Relaxed structures: P4/mmm BaNb4O6(001) on Fm-3m Cu(100)

2 cells of BaNb4O6(001) on 5 of Cu(100), with [1-10] along [01-3]; the film is strained by −4.5% and −4.5% in the plane and +3.3% along its normal. The learned potential PET-MAD placed the film on the substrate, for up to three pairs of terminations. DFT then relaxed up to 6 Å on each side of the interface, with the rest of the substrate held and the rest of the film rigid, and the same atoms of each slab alone.

The interface (4 Ba, 35 Cu, 16 Nb and 24 O atoms), relaxed in r2SCAN+rVV10:
79
Lattice="2.5239 5.0479 0 -5.0479 2.5239 0 0 0 40.96" pbc="T T F"
Cu -2.524 2.523 6.665
Cu 0 2.523 6.665
Cu -2.524 5.047 6.665
Cu 0 5.047 6.665
Cu -2.524 7.57 6.665
Cu -1.263 1.261 8.383
Cu -3.787 3.784 8.383
Cu -1.263 3.784 8.383
Cu 1.261 3.784 8.383
Cu -1.263 6.308 8.383
Cu 0.001 0.001 10.16
Cu -2.523 2.525 10.16
Cu 0.001 2.525 10.16
Cu -2.523 5.049 10.16
Cu 0.001 5.049 10.16
Cu -1.262 1.262 11.914
Cu -3.786 3.786 11.914
Cu -1.262 3.786 11.914
Cu 1.262 3.786 11.914
Cu -1.262 6.31 11.914
Cu 0 0 13.71
Cu -2.523 2.527 13.698
Cu -0.003 2.526 13.697
Cu -2.521 5.047 13.698
Cu -0.002 5.045 13.697
Cu -1.279 1.267 15.476
Cu -3.782 3.803 15.475
Cu -1.262 3.786 15.486
Cu 1.257 3.77 15.475
Cu -1.246 6.306 15.475
Cu -0.001 0 17.168
Cu -2.549 2.549 17.255
Cu -0.025 2.5 17.257
Cu 0.024 5.025 17.256
Cu -2.501 5.073 17.254
Nb -1.272 3.794 19.404
Nb -0.009 0.008 19.84
O -0.625 1.958 19.963
O -3.107 3.148 19.965
O 0.564 4.439 19.964
O -1.917 5.629 19.965
O -2.533 1.27 22.002
Nb -0.631 1.879 22.015
O 1.252 2.532 22.002
Nb -3.185 3.154 22.015
Nb 0.643 4.433 22.015
Nb -1.911 5.708 22.015
Nb -0.01 0.008 24.1
Nb -1.272 3.794 24.105
O -0.636 1.904 24.187
O -3.161 3.158 24.188
O 0.618 4.429 24.187
O -1.907 5.684 24.188
O -0.011 0.008 26.254
Ba -2.533 1.27 26.256
Ba 1.253 2.532 26.256
O -1.273 3.794 26.254
O -0.64 1.901 28.339
O -3.165 3.163 28.339
O 0.621 4.425 28.339
O -1.902 5.687 28.339
Nb -0.01 0.008 28.401
Nb -1.272 3.794 28.401
O -2.536 1.269 30.522
Nb -0.64 1.896 30.481
O 1.25 2.531 30.522
Nb -3.163 3.164 30.482
Nb 0.623 4.426 30.482
Nb -1.902 5.682 30.481
Nb -0.01 0.01 32.591
Nb -1.272 3.796 32.591
O -0.642 1.901 32.652
O -3.165 3.165 32.651
O 0.621 4.427 32.651
O -1.904 5.687 32.652
O -0.014 0.011 34.698
Ba -2.53 1.274 34.654
Ba 1.256 2.536 34.654
O -1.276 3.797 34.698

The strained slab of P4/mmm BaNb4O6(001) alone (4 Ba, 16 Nb and 24 O atoms), relaxed in r2SCAN+rVV10:
44
Lattice="2.5239 5.0479 0 -5.0479 2.5239 0 0 0 28" pbc="T T F"
O -0.613 1.86 6.609
O -3.135 3.121 6.609
O 0.65 4.385 6.609
O -1.872 5.646 6.609
Nb -1.242 3.753 6.701
Nb -2.504 7.539 6.701
Nb -0.611 1.859 8.706
Nb -3.136 3.122 8.706
Nb 0.651 4.384 8.706
Nb -1.873 5.646 8.706
O -3.766 5.015 8.803
O 0.02 6.277 8.803
Nb -1.242 3.752 10.82
Nb -2.504 7.538 10.82
O -0.612 1.86 10.879
O -3.135 3.122 10.879
O 0.65 4.383 10.879
O -1.874 5.646 10.879
O -1.244 3.752 12.959
Ba -3.766 5.014 12.961
Ba 0.02 6.276 12.961
O -2.506 7.538 12.959
O -0.612 1.859 15.045
O -3.136 3.121 15.045
O 0.65 4.383 15.045
O -1.874 5.645 15.045
Nb -1.243 3.752 15.106
Nb -2.505 7.538 15.106
Nb -0.611 1.854 17.187
Nb -3.134 3.122 17.187
Nb 0.652 4.384 17.187
O -3.769 5.013 17.228
Nb -1.873 5.64 17.187
O 0.017 6.275 17.228
Nb -1.243 3.754 19.296
Nb -2.505 7.539 19.296
O -0.613 1.859 19.357
O -3.136 3.123 19.357
O 0.649 4.385 19.357
O -1.875 5.645 19.357
O -1.247 3.755 21.403
Ba -3.763 5.018 21.359
Ba 0.023 6.28 21.359
O -2.509 7.541 21.403

The interface (4 Ba, 35 Cu, 16 Nb and 24 O atoms), relaxed in r2SCAN+rVV10:
79
Lattice="2.5239 5.0479 0 -5.0479 2.5239 0 0 0 43.2" pbc="T T F"
Cu -2.524 2.523 7.311
Cu 0 2.523 7.311
Cu -2.524 5.047 7.311
Cu 0 5.047 7.311
Cu -2.524 7.57 7.311
Cu -1.263 1.261 9.029
Cu -3.787 3.784 9.029
Cu -1.263 3.784 9.029
Cu 1.261 3.784 9.029
Cu -1.263 6.308 9.029
Cu 0.001 0.001 10.807
Cu -2.523 2.525 10.807
Cu 0.001 2.525 10.807
Cu -2.523 5.049 10.807
Cu 0.001 5.049 10.807
Cu -1.262 1.262 12.561
Cu -3.786 3.786 12.561
Cu -1.262 3.786 12.561
Cu 1.262 3.786 12.561
Cu -1.262 6.31 12.561
Cu -5.047 2.523 14.348
Cu -2.522 2.524 14.345
Cu -0.001 2.526 14.345
Cu -2.523 5.046 14.345
Cu -0.002 5.046 14.345
Cu -1.267 1.27 16.112
Cu -3.776 3.79 16.113
Cu -1.262 3.787 16.136
Cu 1.254 3.78 16.114
Cu -1.257 6.299 16.116
Cu 0.001 0 17.796
Cu -2.532 2.522 17.87
Cu 0.001 2.514 17.867
Cu 0.011 5.047 17.874
Cu -2.525 5.055 17.879
Ba -1.19 3.716 20.896
Ba -2.451 7.503 20.903
O -3.71 4.978 21.189
O 0.072 6.238 21.189
O -0.557 1.821 23.187
O -3.08 3.085 23.188
O 0.703 4.346 23.188
Nb -3.712 4.978 23.164
O -1.82 5.609 23.188
Nb 0.073 6.239 23.162
Nb -0.557 1.822 25.34
Nb -3.082 3.086 25.341
O -1.188 3.715 25.33
Nb 0.705 4.345 25.341
Nb -1.821 5.607 25.34
O -2.45 7.501 25.332
Nb -3.712 4.977 27.435
Nb 0.074 6.239 27.435
O -0.556 1.823 27.495
O -3.084 3.083 27.496
O 0.702 4.345 27.496
O -1.818 5.609 27.495
Ba -1.187 3.715 29.579
O -3.712 4.978 29.578
O 0.074 6.239 29.578
Ba -2.449 7.501 29.579
O -0.555 1.82 31.647
O -3.082 3.085 31.646
O 0.704 4.347 31.646
O -1.817 5.606 31.647
Nb -3.711 4.978 31.688
Nb 0.075 6.24 31.688
O -1.187 3.714 33.652
O -2.449 7.5 33.652
Nb -0.554 1.822 33.829
Nb -3.077 3.077 33.828
Nb 0.709 4.339 33.828
Nb -1.816 5.608 33.829
Nb -3.709 4.983 35.824
Nb 0.077 6.245 35.824
O -0.557 1.826 35.934
O -3.081 3.087 35.94
O 0.705 4.349 35.94
O -1.819 5.612 35.934

The strained slab of P4/mmm BaNb4O6(001) alone (4 Ba, 16 Nb and 24 O atoms), relaxed in r2SCAN+rVV10:
44
Lattice="2.5239 5.0479 0 -5.0479 2.5239 0 0 0 28" pbc="T T F"
Ba -1.185 3.712 6.648
O -3.709 4.975 6.601
O 0.074 6.237 6.601
Ba -2.446 7.497 6.648
O -0.554 1.818 8.649
O -3.078 3.081 8.65
O 0.708 4.343 8.65
Nb -3.709 4.974 8.704
O -1.816 5.605 8.65
Nb 0.077 6.236 8.704
Nb -0.554 1.819 10.812
Nb -3.078 3.08 10.812
O -1.185 3.712 10.811
Nb 0.708 4.342 10.813
Nb -1.816 5.605 10.812
O -2.447 7.498 10.811
Nb -3.708 4.974 12.897
Nb 0.078 6.236 12.897
O -0.553 1.819 12.957
O -3.081 3.08 12.959
O 0.705 4.342 12.959
O -1.815 5.605 12.957
Ba -1.183 3.711 15.042
O -3.709 4.974 15.041
O 0.077 6.236 15.041
Ba -2.445 7.497 15.042
O -0.552 1.817 17.109
O -3.078 3.082 17.109
O 0.708 4.343 17.109
O -1.814 5.603 17.109
Nb -3.707 4.974 17.151
Nb 0.079 6.236 17.151
O -1.183 3.711 19.114
O -2.445 7.497 19.114
Nb -0.551 1.819 19.291
Nb -3.073 3.074 19.291
Nb 0.713 4.336 19.291
Nb -1.813 5.605 19.291
Nb -3.706 4.98 21.287
Nb 0.08 6.242 21.287
O -0.553 1.822 21.397
O -3.077 3.084 21.403
O 0.709 4.346 21.403
O -1.815 5.608 21.397
